Relaxed structures from a DFT study of the aqueous cleavage of the Si-Ge bond of SiF3-GeH3 (a cluster model of SiGe) by HF; 3 further explicit waters

They can include metastable forms and fragments. Learned potentials proposed many of the starting structures.

The reactants' complex (4 F, 1 Ge, 10 H, 3 O and 1 Si atoms, singlet), relaxed in B3LYP-D4 in a continuum of water:
19
pbc="F F F"
F -0.534 -2.579 -2.493
Si -0.064 -1.667 -1.237
F -0.339 -2.67 -0.011
F -1.214 -0.546 -1.225
Ge 2.163 -0.95 -1.625
F -2.432 2.176 0.989
O -2.037 -0.034 1.901
O 0.245 2.428 0.215
O 0.453 -0.185 0.91
H 2.655 -1.559 -2.949
H 3.037 -1.428 -0.459
H 2.159 0.582 -1.71
H -2.298 1.251 1.397
H -2.065 -0.038 2.871
H -1.087 -0.201 1.651
H 0.333 2.537 -0.744
H -0.717 2.486 0.391
H 1.227 -0.378 1.461
H 0.515 0.777 0.669

The products' complex (4 F, 1 Ge, 10 H, 3 O and 1 Si atoms, singlet), relaxed in B3LYP-D4 in a continuum of water:
19
pbc="F F F"
F 3.4 -0.063 1.62
Si 1.858 0.288 1.223
F 1.484 0.554 2.844
F 2.233 0.018 -0.412
Ge -2.28 1.095 0.311
F 1.524 1.846 0.875
O -0.391 -1.901 -0.96
O 0.695 -0.917 1.118
O 0.574 -0.231 -2.554
H -3.483 2.045 0.17
H -2.774 -0.36 0.211
H -1.608 1.315 1.676
H 1.266 0.058 -1.92
H 0.192 -1.075 1.932
H -1.273 1.373 -0.816
H -1.358 -1.821 -0.87
H 0.03 -1.54 -0.087
H -0.014 0.536 -2.653
H -0.076 -1.222 -1.706

An intermediate (4 F, 1 Ge, 10 H, 3 O and 1 Si atoms, singlet), relaxed in B3LYP-D4 in a continuum of water:
19
pbc="F F F"
F -1.412 1.967 0.146
Si -0.313 1.754 1.363
F -0.979 0.138 1.597
F 0.257 3.334 1.134
Ge 1.84 0.796 0.96
F -0.909 2.151 2.836
O 1.151 -2.634 -0.728
O -1.652 0.211 -2.069
O -1.148 -1.587 -0.334
H 2.992 1.787 1.225
H 2.084 -0.469 1.81
H 1.934 0.368 -0.523
H 1.216 -3.089 -1.584
H -1.677 0.985 -1.474
H -0.223 -2.005 -0.513
H -2.538 0.159 -2.463
H 1.818 -1.928 -0.765
H -1.368 -0.927 -1.098
H -1.071 -1.012 0.48

An intermediate (4 F, 1 Ge, 10 H, 3 O and 1 Si atoms, singlet), relaxed in B3LYP-D4 in a continuum of water:
19
pbc="F F F"
F 1.462 -0.827 1.767
Si 0.684 0.458 2.226
F 0.301 0.289 3.744
F 1.6 1.727 2.078
Ge 2.016 1.027 -1.358
F -0.637 0.65 1.401
O -2.629 0.912 -1.043
O -0.643 -0.721 -1.434
O -0.749 -2.623 0.343
H 3.301 0.746 -0.466
H 2.772 1.067 -2.755
H 1.975 2.599 -1.127
H -1.428 -0.094 -1.271
H -3.064 0.775 -0.186
H 0.112 -2.805 0.753
H -1.336 -2.405 1.085
H 0.254 -0.148 -1.34
H -0.658 -1.439 -0.714
H -3.334 0.81 -1.702
